Relaxed surfaces of TiNb2 (P21/m)

Miller indices refer to the conventional cell with roughly a = 8.0 Å, b = 4.6 Å, c = 2.8 Å, beta = 90.0°. A slab's termination, or an adsorbate's site, needn't be the most stable one. Unless it was free, the lattice is the bulk crystal's, which may come from another functional.

A (010) slab (12 Nb and 6 Ti atoms), relaxed in r2SCAN+rVV10:
18
Lattice="2.8195 0 0 -0.1773 8.2048 0 0 0 26.1433" pbc="T T F"
Nb 1.462 2.125 7.447
Nb 0.425 4.771 7.461
Ti 2.088 7.6 7.506
Ti 0.556 0.712 9.626
Nb 1.249 6.192 9.609
Nb 2.313 3.421 9.669
Nb 1.489 2.03 11.949
Nb 0.394 4.839 11.933
Ti 2.078 7.543 11.927
Ti 0.564 0.661 14.217
Nb 2.248 3.366 14.21
Nb 1.153 6.174 14.194
Nb 1.393 2.013 16.535
Nb 0.329 4.783 16.474
Ti 2.086 7.493 16.517
Ti 0.554 0.605 18.637
Nb 2.217 3.434 18.682
Nb 1.181 6.08 18.696

A (201) slab (20 Nb and 10 Ti atoms), relaxed in r2SCAN+rVV10:
30
Lattice="4.5453 0 0 0 9.8563 0 0 0 24.379" pbc="T T F"
Ti 3.409 2.296 7.632
Ti 1.136 4.16 7.554
Nb 3.409 5.709 7.566
Nb 1.136 7.283 7.61
Nb 3.409 8.937 7.619
Nb 1.136 0.577 7.663
Ti 1.136 2.387 9.635
Nb 3.409 4.043 9.709
Ti 3.409 0.722 9.88
Nb 1.136 5.672 9.871
Nb 3.409 7.337 9.899
Nb 1.136 8.944 9.965
Ti 1.136 0.89 12.094
Nb 3.409 2.511 12.062
Nb 1.136 4.09 12.149
Nb 3.409 5.767 12.23
Nb 1.136 7.345 12.317
Ti 3.409 8.966 12.285
Nb 3.409 0.912 14.414
Nb 1.136 2.519 14.48
Nb 3.409 4.184 14.508
Ti 1.136 9.134 14.499
Nb 1.136 5.813 14.67
Ti 3.409 7.469 14.744
Ti 1.136 7.561 16.747
Nb 3.409 9.28 16.716
Nb 1.136 0.919 16.76
Nb 3.409 2.574 16.769
Nb 1.136 4.147 16.813
Ti 3.409 5.697 16.825

A (310) slab (20 Nb and 10 Ti atoms), relaxed in r2SCAN+rVV10:
30
Lattice="2.8195 0 0 -0.1773 15.914 0 0 0 24.1982" pbc="T T F"
Nb 1.292 2.03 7.526
Ti 0.503 7.58 7.538
Nb 1.376 10.193 7.45
Nb 2.146 12.743 7.506
Nb 0.269 15.374 7.525
Ti 2.277 4.687 7.577
Nb 1.251 6.073 9.646
Ti 2.113 8.75 9.664
Ti 0.362 11.375 9.711
Nb 2.301 0.735 9.846
Nb 0.429 3.399 9.768
Nb 1.274 14.007 9.803
Nb 1.172 9.942 12.042
Nb 2.297 4.712 12.137
Nb 0.345 7.307 12.061
Ti 2.086 12.626 12.072
Ti 0.379 15.308 12.126
Nb 1.47 2.077 12.156
Nb 2.213 8.62 14.43
Nb 0.341 11.284 14.352
Nb 1.191 13.927 14.395
Ti 2.28 0.644 14.488
Ti 0.529 3.269 14.534
Nb 1.392 5.946 14.552
Ti 0.365 7.332 16.621
Nb 1.266 1.827 16.748
Ti 2.139 4.439 16.66
Nb 1.35 9.989 16.672
Nb 2.196 12.56 16.673
Nb 0.319 15.19 16.693

A (100) slab (8 Nb and 4 Ti atoms), relaxed in r2SCAN+rVV10:
12
Lattice="2.8195 0 0 0 4.5453 0 0 0 29.8415" pbc="T T F"
Ti 2.394 1.136 7.565
Nb 1.259 3.409 8.716
Nb 0.468 1.136 10.12
Nb 2.325 3.409 11.529
Nb 1.508 1.136 12.865
Ti 0.567 3.409 14.242
Ti 2.253 1.136 15.599
Nb 1.312 3.409 16.976
Nb 0.494 1.136 18.313
Nb 2.351 3.409 19.722
Nb 1.561 1.136 21.126
Ti 0.425 3.409 22.277

A (210) slab (20 Nb and 10 Ti atoms), relaxed in r2SCAN+rVV10:
30
Lattice="2.8195 0 0 -0.1773 12.2457 0 0 0 29.538" pbc="T T F"
Nb 0.555 0.652 7.567
Nb 1.376 3.089 7.959
Ti 2.229 5.636 8.531
Ti 0.413 8.417 9.01
Nb 1.37 11.096 9.395
Nb 2.377 1.379 10.024
Nb 0.462 3.997 10.471
Nb 1.265 6.623 10.866
Ti 2.036 9.264 11.325
Ti 0.369 11.815 11.988
Nb 1.514 2.218 12.519
Nb 2.331 4.848 13.016
Nb 0.386 7.44 13.456
Nb 1.177 10.006 13.948
Ti 2.238 0.362 14.497
Ti 0.582 3.012 15.041
Nb 1.465 5.614 15.59
Nb 2.256 8.18 16.082
Nb 0.312 10.772 16.522
Nb 1.306 1.156 17.019
Ti 2.273 3.805 17.55
Ti 0.606 6.356 18.213
Nb 1.377 8.997 18.672
Nb 2.18 11.623 19.067
Nb 0.442 1.995 19.514
Nb 1.272 4.524 20.144
Ti 2.23 7.203 20.528
Ti 0.413 9.984 21.007
Nb 1.444 0.285 21.579
Nb 2.265 2.722 21.971

A (101) slab (20 Nb and 10 Ti atoms), relaxed in r2SCAN+rVV10:
30
Lattice="4.5453 0 0 0 8.6197 0 0 0 27.7709" pbc="T T F"
Nb 1.136 4.921 7.722
Nb 3.409 3.377 7.939
Ti 1.136 1.921 8.326
Ti 3.409 0.088 8.866
Nb 1.136 7.113 9.263
Nb 3.409 5.572 9.637
Nb 1.136 3.959 10.184
Nb 3.409 2.354 10.436
Ti 1.136 0.708 10.773
Ti 3.409 7.778 11.493
Nb 1.136 6.234 11.962
Nb 3.409 4.695 12.369
Nb 1.136 3.031 12.762
Nb 3.409 1.48 13.108
Ti 1.136 8.551 13.518
Ti 3.409 6.96 14.253
Nb 1.136 5.411 14.663
Nb 3.409 3.86 15.009
Nb 1.136 2.196 15.402
Nb 3.409 0.657 15.809
Ti 1.136 7.733 16.278
Ti 3.409 6.184 16.998
Nb 1.136 4.537 17.334
Nb 3.409 2.932 17.587
Nb 1.136 1.319 18.134
Nb 3.409 8.398 18.508
Ti 1.136 6.803 18.905
Ti 3.409 4.97 19.445
Nb 1.136 3.515 19.832
Nb 3.409 1.97 20.049

A (40-1) slab (28 Nb and 14 Ti atoms), relaxed in r2SCAN+rVV10:
42
Lattice="4.5453 0 0 0 14.0904 0 0 0 24.7547" pbc="T T F"
Ti 1.136 9.113 7.519
Nb 3.409 2.093 7.598
Nb 1.136 4.507 7.637
Ti 3.409 6.829 7.628
Nb 3.409 11.403 7.583
Nb 1.136 13.734 7.623
Nb 1.136 2.043 9.044
Nb 3.409 13.729 9.001
Nb 3.409 4.431 9.098
Nb 1.136 6.852 9.087
Ti 3.409 9.19 9.118
Ti 1.136 11.341 9.072
Nb 3.409 1.982 10.643
Ti 1.136 13.721 10.613
Nb 1.136 4.369 10.743
Nb 3.409 6.74 10.744
Ti 3.409 11.507 10.689
Nb 1.136 9.143 10.764
Nb 3.409 9.05 12.343
Nb 1.136 11.498 12.341
Ti 1.136 1.896 12.375
Nb 3.409 4.21 12.414
Nb 1.136 6.657 12.412
Ti 3.409 13.812 12.38
Nb 3.409 6.565 13.991
Nb 1.136 8.968 14.01
Nb 3.409 11.339 14.012
Ti 3.409 1.987 14.142
Ti 1.136 4.2 14.066
Nb 1.136 13.726 14.112
Ti 1.136 6.517 15.637
Ti 3.409 4.366 15.683
Nb 3.409 8.856 15.667
Nb 1.136 11.276 15.657
Nb 3.409 13.665 15.711
Nb 1.136 1.978 15.754
Nb 3.409 1.974 17.132
Ti 1.136 8.879 17.127
Nb 3.409 11.201 17.118
Nb 1.136 4.304 17.172
Ti 3.409 6.595 17.236
Nb 1.136 13.615 17.157

A (221) slab (28 Nb and 14 Ti atoms), relaxed in r2SCAN+rVV10:
42
Lattice="7.2428 0 0 -2.9905 8.8919 0 0 0 24.7227" pbc="T T F"
Ti 2.564 3.226 7.539
Nb 1.112 0.289 7.609
Ti 5.474 1.742 7.568
Nb -0.377 4.708 7.598
Nb 3.952 6.192 7.639
Nb 1.021 7.675 7.613
Nb 4.749 3.941 9.03
Nb 3.151 8.447 9.026
Ti 3.232 1.036 9.118
Ti 0.46 2.493 9.091
Nb 1.778 5.431 9.067
Nb -1.124 6.968 9.074
Ti 1.013 0.255 10.652
Ti 5.511 1.764 10.659
Nb 2.6 3.27 10.702
Nb -0.397 4.721 10.73
Nb 3.961 6.252 10.716
Nb 1.008 7.707 10.708
Ti 3.296 1.048 12.272
Nb 0.4 2.493 12.284
Nb 4.687 4.012 12.356
Nb 1.76 5.562 12.367
Nb -1.195 7.081 12.439
Ti 3.152 8.526 12.451
Nb 5.439 1.867 14.015
Nb 2.487 3.322 14.007
Nb -0.399 4.853 13.993
Nb 3.848 6.304 14.021
Ti 1.182 0.427 14.071
Ti 0.936 7.81 14.064
Nb 0.329 2.606 15.649
Ti -1.255 7.081 15.632
Ti 3.215 8.538 15.605
Nb 3.296 1.126 15.697
Nb 4.67 4.143 15.656
Nb 1.698 5.633 15.693
Nb 1.083 0.393 17.114
Nb 5.427 1.899 17.109
Nb 2.495 3.382 17.084
Nb -0.418 4.866 17.124
Ti 3.883 6.348 17.184
Ti 0.974 7.832 17.155
